Relaxed structures from a DFT study of AlBrI3 adsorbed on Al-terminated Al3Ta(110)

They can include metastable forms and reference structures, such as a clean host or a free molecule. Learned potentials proposed many of the starting structures, and made any amorphous part.

A slab (Al67BrI3Ta18), relaxed in rev-vdW-DF2 with the first 48 atoms held:
89
Lattice="10.8783 0 0 -2.7196 12.8247 0 0 0 27.5" pbc="T T F"
Al 1.36 2.138 6
Al 4.079 2.138 6
Al 6.799 2.138 6
Al 9.518 2.138 6
Al -1.36 6.412 6
Al 1.36 6.412 6
Al 4.079 6.412 6
Al 6.799 6.412 6
Al -1.36 10.687 6
Al 1.36 10.687 6
Al 4.079 10.687 6
Al 6.799 10.687 6
Al 0 0 7.36
Ta 2.72 0 7.36
Al 5.439 0 7.36
Ta 8.159 0 7.36
Ta 0 4.275 7.36
Al 2.72 4.275 7.36
Ta 5.439 4.275 7.36
Al 8.159 4.275 7.36
Al 0 8.55 7.36
Ta 2.72 8.55 7.36
Al 5.439 8.55 7.36
Ta 8.159 8.55 7.36
Al 1.36 2.138 8.72
Al 4.079 2.138 8.72
Al 6.799 2.138 8.72
Al 9.518 2.138 8.72
Al -1.36 6.412 8.72
Al 1.36 6.412 8.72
Al 4.079 6.412 8.72
Al 6.799 6.412 8.72
Al -1.36 10.687 8.72
Al 1.36 10.687 8.72
Al 4.079 10.687 8.72
Al 6.799 10.687 8.72
Ta 0 0 10.079
Al 2.72 0 10.079
Ta 5.439 0 10.079
Al 8.159 0 10.079
Al 0 4.275 10.079
Ta 2.72 4.275 10.079
Al 5.439 4.275 10.079
Ta 8.159 4.275 10.079
Ta 0 8.55 10.079
Al 2.72 8.55 10.079
Ta 5.439 8.55 10.079
Al 8.159 8.55 10.079
Al 1.365 2.141 11.402
Al 4.082 2.136 11.433
Al 6.798 2.136 11.406
Al 9.519 2.141 11.417
Al -1.357 6.421 11.411
Al 1.357 6.419 11.411
Al 6.806 6.412 11.433
Al -1.361 10.691 11.419
Al 1.36 10.695 11.419
Al 4.078 10.686 11.419
Al 6.796 10.682 11.415
Al 4.077 6.403 11.452
Ta 0.005 4.29 12.748
Ta 5.459 4.259 12.716
Ta 2.715 0.021 12.803
Ta 8.157 8.539 12.775
Ta 2.711 8.552 12.761
Ta 5.437 12.82 12.797
Al 5.434 0.026 13.039
Al 2.736 4.287 12.966
Al 8.166 4.307 13.001
Al -0.001 8.539 12.959
Al 8.153 12.821 13.004
Al 5.434 8.486 13.052
Al 1.339 2.151 14.038
Al 6.811 2.175 14.031
Al 9.525 2.164 14.059
Al 1.376 6.427 14.144
Al 9.512 6.429 14.124
Al -1.361 10.678 14.061
Al 1.357 10.677 14.063
Al 4.069 10.67 14.052
Al 6.801 10.669 14.051
Al 4.092 2.211 14.168
Al 4.055 6.394 14.187
Al 6.792 6.364 14.187
I -0.027 6.702 16.521
Al 4.206 5.609 16.649
I 3.646 2.94 16.883
I 6.893 5.809 16.963
Br 3.341 6.522 18.577

A slab (Al67BrI3Ta18), relaxed in rev-vdW-DF2 with the first 48 atoms held:
89
Lattice="10.8783 0 0 -2.7196 12.8247 0 0 0 27.5" pbc="T T F"
Al 1.36 2.138 6
Al 4.079 2.138 6
Al 6.799 2.138 6
Al 9.518 2.138 6
Al -1.36 6.412 6
Al 1.36 6.412 6
Al 4.079 6.412 6
Al 6.799 6.412 6
Al -1.36 10.687 6
Al 1.36 10.687 6
Al 4.079 10.687 6
Al 6.799 10.687 6
Al 0 0 7.36
Ta 2.72 0 7.36
Al 5.439 0 7.36
Ta 8.159 0 7.36
Ta 0 4.275 7.36
Al 2.72 4.275 7.36
Ta 5.439 4.275 7.36
Al 8.159 4.275 7.36
Al 0 8.55 7.36
Ta 2.72 8.55 7.36
Al 5.439 8.55 7.36
Ta 8.159 8.55 7.36
Al 1.36 2.138 8.72
Al 4.079 2.138 8.72
Al 6.799 2.138 8.72
Al 9.518 2.138 8.72
Al -1.36 6.412 8.72
Al 1.36 6.412 8.72
Al 4.079 6.412 8.72
Al 6.799 6.412 8.72
Al -1.36 10.687 8.72
Al 1.36 10.687 8.72
Al 4.079 10.687 8.72
Al 6.799 10.687 8.72
Ta 0 0 10.079
Al 2.72 0 10.079
Ta 5.439 0 10.079
Al 8.159 0 10.079
Al 0 4.275 10.079
Ta 2.72 4.275 10.079
Al 5.439 4.275 10.079
Ta 8.159 4.275 10.079
Ta 0 8.55 10.079
Al 2.72 8.55 10.079
Ta 5.439 8.55 10.079
Al 8.159 8.55 10.079
Al 1.358 2.135 11.416
Al 4.079 2.138 11.414
Al 6.801 2.142 11.416
Al 9.518 2.138 11.419
Al 1.358 6.409 11.403
Al 4.08 6.41 11.396
Al 6.8 6.416 11.424
Al 9.517 6.412 11.422
Al -1.36 10.687 11.402
Al 1.36 10.69 11.412
Al 4.082 10.691 11.41
Al 6.798 10.687 11.426
Ta 0 4.285 12.799
Ta 5.435 4.289 12.784
Ta 2.722 8.549 12.782
Ta 8.163 8.552 12.755
Ta 0 12.823 12.791
Ta 5.437 12.817 12.796
Al 5.437 0.004 13.001
Al 2.717 4.265 12.991
Al 8.157 4.308 13.045
Al 0.002 8.542 12.975
Al 5.449 8.551 13.01
Al 8.155 12.801 13.027
Al 1.364 6.412 14.033
Al 4.07 6.407 14.02
Al -1.348 10.658 14.029
Al 4.076 10.692 14.042
Al 1.355 2.139 14.057
Al 4.084 2.147 14.053
Al 6.801 2.142 14.054
Al 9.515 2.138 14.059
Al 6.804 6.44 14.129
Al -1.356 6.471 14.109
Al 1.36 10.681 14.055
Al 6.812 10.656 14.139
I 6.214 6.491 16.994
I -0.737 7.671 17.004
I 6.992 10.65 17.079
Al 7.826 8.318 17.927
Br 7.773 8.359 20.195

A slab (Al67BrI3Ta18), relaxed in rev-vdW-DF2 with the first 48 atoms held:
89
Lattice="10.8783 0 0 -2.7196 12.8247 0 0 0 27.5" pbc="T T F"
Al 1.36 2.138 6
Al 4.079 2.138 6
Al 6.799 2.138 6
Al 9.518 2.138 6
Al -1.36 6.412 6
Al 1.36 6.412 6
Al 4.079 6.412 6
Al 6.799 6.412 6
Al -1.36 10.687 6
Al 1.36 10.687 6
Al 4.079 10.687 6
Al 6.799 10.687 6
Al 0 0 7.36
Ta 2.72 0 7.36
Al 5.439 0 7.36
Ta 8.159 0 7.36
Ta 0 4.275 7.36
Al 2.72 4.275 7.36
Ta 5.439 4.275 7.36
Al 8.159 4.275 7.36
Al 0 8.55 7.36
Ta 2.72 8.55 7.36
Al 5.439 8.55 7.36
Ta 8.159 8.55 7.36
Al 1.36 2.138 8.72
Al 4.079 2.138 8.72
Al 6.799 2.138 8.72
Al 9.518 2.138 8.72
Al -1.36 6.412 8.72
Al 1.36 6.412 8.72
Al 4.079 6.412 8.72
Al 6.799 6.412 8.72
Al -1.36 10.687 8.72
Al 1.36 10.687 8.72
Al 4.079 10.687 8.72
Al 6.799 10.687 8.72
Ta 0 0 10.079
Al 2.72 0 10.079
Ta 5.439 0 10.079
Al 8.159 0 10.079
Al 0 4.275 10.079
Ta 2.72 4.275 10.079
Al 5.439 4.275 10.079
Ta 8.159 4.275 10.079
Ta 0 8.55 10.079
Al 2.72 8.55 10.079
Ta 5.439 8.55 10.079
Al 8.159 8.55 10.079
Al 1.359 2.141 11.4
Al 4.08 2.14 11.396
Al 6.8 2.134 11.423
Al 9.517 2.137 11.424
Al 1.359 6.415 11.416
Al 4.08 6.418 11.415
Al 6.8 6.409 11.418
Al 9.517 6.407 11.415
Al -1.36 10.684 11.414
Al 1.362 10.683 11.408
Al 4.079 10.688 11.428
Al 6.798 10.688 11.401
Ta 2.722 0.001 12.782
Ta 8.162 0 12.753
Ta 0 4.263 12.794
Ta 5.436 4.262 12.789
Ta 8.158 8.547 12.794
Ta 2.717 8.562 12.794
Al 0.001 0.009 12.977
Al 5.448 0 13.006
Al 8.157 4.237 13.046
Al 2.717 4.288 12.991
Al -0.003 8.547 13.001
Al 5.435 8.572 13.031
Al 1.364 2.14 14.028
Al 4.065 2.145 14.017
Al 1.356 10.684 14.04
Al 6.808 10.716 14.029
Al 6.801 2.106 14.129
Al 9.523 2.079 14.116
Al 1.361 6.414 14.056
Al 4.082 6.41 14.057
Al 6.795 6.403 14.056
Al 9.517 6.404 14.055
Al -1.361 10.693 14.056
Al 4.093 10.724 14.136
Br 6.265 2.026 16.799
I 10.061 1.07 16.992
I 4.218 10.875 17.086
Al 7.702 0.436 17.839
I 7.524 0.565 20.322

A slab (Al67BrI3Ta18), relaxed in rev-vdW-DF2 with the first 48 atoms held:
89
Lattice="10.8783 0 0 -2.7196 12.8247 0 0 0 27.5" pbc="T T F"
Al 1.36 2.138 6
Al 4.079 2.138 6
Al 6.799 2.138 6
Al 9.518 2.138 6
Al -1.36 6.412 6
Al 1.36 6.412 6
Al 4.079 6.412 6
Al 6.799 6.412 6
Al -1.36 10.687 6
Al 1.36 10.687 6
Al 4.079 10.687 6
Al 6.799 10.687 6
Al 0 0 7.36
Ta 2.72 0 7.36
Al 5.439 0 7.36
Ta 8.159 0 7.36
Ta 0 4.275 7.36
Al 2.72 4.275 7.36
Ta 5.439 4.275 7.36
Al 8.159 4.275 7.36
Al 0 8.55 7.36
Ta 2.72 8.55 7.36
Al 5.439 8.55 7.36
Ta 8.159 8.55 7.36
Al 1.36 2.138 8.72
Al 4.079 2.138 8.72
Al 6.799 2.138 8.72
Al 9.518 2.138 8.72
Al -1.36 6.412 8.72
Al 1.36 6.412 8.72
Al 4.079 6.412 8.72
Al 6.799 6.412 8.72
Al -1.36 10.687 8.72
Al 1.36 10.687 8.72
Al 4.079 10.687 8.72
Al 6.799 10.687 8.72
Ta 0 0 10.079
Al 2.72 0 10.079
Ta 5.439 0 10.079
Al 8.159 0 10.079
Al 0 4.275 10.079
Ta 2.72 4.275 10.079
Al 5.439 4.275 10.079
Ta 8.159 4.275 10.079
Ta 0 8.55 10.079
Al 2.72 8.55 10.079
Ta 5.439 8.55 10.079
Al 8.159 8.55 10.079
Al 1.358 2.132 11.415
Al 4.079 2.139 11.416
Al 6.799 2.143 11.415
Al 9.519 2.134 11.418
Al -1.36 6.412 11.4
Al 1.36 6.409 11.414
Al 4.082 6.409 11.409
Al 6.798 6.413 11.428
Al -1.361 10.687 11.423
Al 1.359 10.691 11.402
Al 4.08 10.69 11.397
Al 6.8 10.684 11.423
Ta -0.001 4.273 12.794
Ta 5.436 4.286 12.793
Ta 8.163 8.547 12.755
Ta 2.722 8.551 12.782
Ta 0 12.814 12.796
Ta 5.435 12.812 12.786
Al 5.437 0.012 12.993
Al 2.717 4.273 13.001
Al 8.155 4.297 13.028
Al 0.002 8.556 12.975
Al 5.449 8.55 13.01
Al 8.156 12.79 13.041
Al -1.349 6.441 14.029
Al 4.077 6.408 14.042
Al 1.364 10.687 14.033
Al 4.068 10.693 14.02
Al 1.358 2.13 14.055
Al 4.081 2.14 14.056
Al 6.803 2.135 14.057
Al 9.513 2.128 14.056
Al 1.36 6.418 14.056
Al 6.812 6.444 14.138
Al -1.354 10.629 14.106
Al 6.805 10.66 14.13
I -0.732 9.407 17.009
I 6.222 10.611 16.991
I 6.982 6.449 17.08
Al 7.827 8.778 17.929
Br 7.762 8.743 20.196

A slab (Al67BrI3Ta18), relaxed in rev-vdW-DF2 with the first 48 atoms held:
89
Lattice="10.8783 0 0 -2.7196 12.8247 0 0 0 27.5" pbc="T T F"
Al 1.36 2.138 6
Al 4.079 2.138 6
Al 6.799 2.138 6
Al 9.518 2.138 6
Al -1.36 6.412 6
Al 1.36 6.412 6
Al 4.079 6.412 6
Al 6.799 6.412 6
Al -1.36 10.687 6
Al 1.36 10.687 6
Al 4.079 10.687 6
Al 6.799 10.687 6
Al 0 0 7.36
Ta 2.72 0 7.36
Al 5.439 0 7.36
Ta 8.159 0 7.36
Ta 0 4.275 7.36
Al 2.72 4.275 7.36
Ta 5.439 4.275 7.36
Al 8.159 4.275 7.36
Al 0 8.55 7.36
Ta 2.72 8.55 7.36
Al 5.439 8.55 7.36
Ta 8.159 8.55 7.36
Al 1.36 2.138 8.72
Al 4.079 2.138 8.72
Al 6.799 2.138 8.72
Al 9.518 2.138 8.72
Al -1.36 6.412 8.72
Al 1.36 6.412 8.72
Al 4.079 6.412 8.72
Al 6.799 6.412 8.72
Al -1.36 10.687 8.72
Al 1.36 10.687 8.72
Al 4.079 10.687 8.72
Al 6.799 10.687 8.72
Ta 0 0 10.079
Al 2.72 0 10.079
Ta 5.439 0 10.079
Al 8.159 0 10.079
Al 0 4.275 10.079
Ta 2.72 4.275 10.079
Al 5.439 4.275 10.079
Ta 8.159 4.275 10.079
Ta 0 8.55 10.079
Al 2.72 8.55 10.079
Ta 5.439 8.55 10.079
Al 8.159 8.55 10.079
Al 1.366 2.139 11.409
Al 4.079 2.138 11.411
Al 6.793 2.137 11.407
Al 9.519 2.138 11.406
Al 1.354 6.411 11.422
Al 4.084 6.412 11.42
Al 6.804 6.411 11.434
Al 9.514 6.411 11.434
Al -1.363 10.687 11.424
Al 1.356 10.688 11.419
Al 4.084 10.689 11.421
Al 6.802 10.687 11.424
Ta 2.728 -0.001 12.767
Ta 8.151 0.011 12.775
Ta 0.009 4.272 12.776
Ta 5.431 4.279 12.769
Ta 2.72 8.551 12.776
Al 0.001 0.01 12.936
Al 8.159 4.263 12.919
Ta 8.159 8.55 12.889
Al 5.439 0.004 13.003
Al 2.72 4.274 13.004
Al 0.014 8.546 13.014
Al 5.426 8.551 13.015
Al 4.08 2.14 14.046
Al 6.795 2.149 14.048
Al 1.362 2.131 14.051
Al 9.522 2.14 14.052
Al 6.753 6.343 14.148
Al 1.38 6.41 14.075
Al 4.063 6.41 14.074
Al 1.379 10.691 14.068
Al 4.063 10.694 14.07
Al -1.314 10.765 14.123
Al 6.754 10.769 14.125
Al -1.311 6.34 14.15
Al 8.158 8.583 15.607
Br 8.161 5.455 16.165
I 8.155 11.631 16.479
I -0.515 8.394 17.027
I 5.955 8.388 17.028

A slab (Al67BrI3Ta18), relaxed in rev-vdW-DF2 with the first 48 atoms held:
89
Lattice="10.8783 0 0 -2.7196 12.8247 0 0 0 27.5" pbc="T T F"
Al 1.36 2.138 6
Al 4.079 2.138 6
Al 6.799 2.138 6
Al 9.518 2.138 6
Al -1.36 6.412 6
Al 1.36 6.412 6
Al 4.079 6.412 6
Al 6.799 6.412 6
Al -1.36 10.687 6
Al 1.36 10.687 6
Al 4.079 10.687 6
Al 6.799 10.687 6
Al 0 0 7.36
Ta 2.72 0 7.36
Al 5.439 0 7.36
Ta 8.159 0 7.36
Ta 0 4.275 7.36
Al 2.72 4.275 7.36
Ta 5.439 4.275 7.36
Al 8.159 4.275 7.36
Al 0 8.55 7.36
Ta 2.72 8.55 7.36
Al 5.439 8.55 7.36
Ta 8.159 8.55 7.36
Al 1.36 2.138 8.72
Al 4.079 2.138 8.72
Al 6.799 2.138 8.72
Al 9.518 2.138 8.72
Al -1.36 6.412 8.72
Al 1.36 6.412 8.72
Al 4.079 6.412 8.72
Al 6.799 6.412 8.72
Al -1.36 10.687 8.72
Al 1.36 10.687 8.72
Al 4.079 10.687 8.72
Al 6.799 10.687 8.72
Ta 0 0 10.079
Al 2.72 0 10.079
Ta 5.439 0 10.079
Al 8.159 0 10.079
Al 0 4.275 10.079
Ta 2.72 4.275 10.079
Al 5.439 4.275 10.079
Ta 8.159 4.275 10.079
Ta 0 8.55 10.079
Al 2.72 8.55 10.079
Ta 5.439 8.55 10.079
Al 8.159 8.55 10.079
Al 1.363 2.135 11.419
Al 4.082 2.138 11.424
Al 6.796 2.138 11.425
Al 9.514 2.136 11.421
Al 1.366 6.413 11.422
Al 4.084 6.414 11.433
Al 6.794 6.414 11.433
Al 9.515 6.413 11.421
Al -1.359 10.686 11.411
Al 1.354 10.685 11.41
Al 4.079 10.686 11.406
Al 6.805 10.687 11.405
Ta 2.711 0 12.766
Ta -0.001 4.273 12.777
Ta 8.169 8.545 12.769
Ta 2.713 8.551 12.779
Ta 5.447 12.813 12.775
Ta 5.439 4.273 12.889
Al 5.44 8.558 12.921
Al 2.718 12.814 12.935
Al 2.706 4.273 13.012
Al 8.173 4.273 13.013
Al 0.001 8.548 13.005
Al -2.719 12.819 13.003
Al -1.358 10.684 14.046
Al 6.803 10.677 14.045
Al 1.341 2.131 14.068
Al 4.035 2.059 14.124
Al 6.844 2.053 14.127
Al 9.536 2.131 14.07
Al -1.341 6.412 14.076
Al 1.342 6.412 14.073
Al 6.849 6.481 14.146
Al 1.359 10.693 14.052
Al 4.077 10.685 14.051
Al 4.032 6.481 14.15
Al 5.447 4.24 15.605
Br 5.46 7.366 16.164
I 5.426 1.2 16.488
I 7.653 4.431 17.027
I 3.236 4.465 17.015
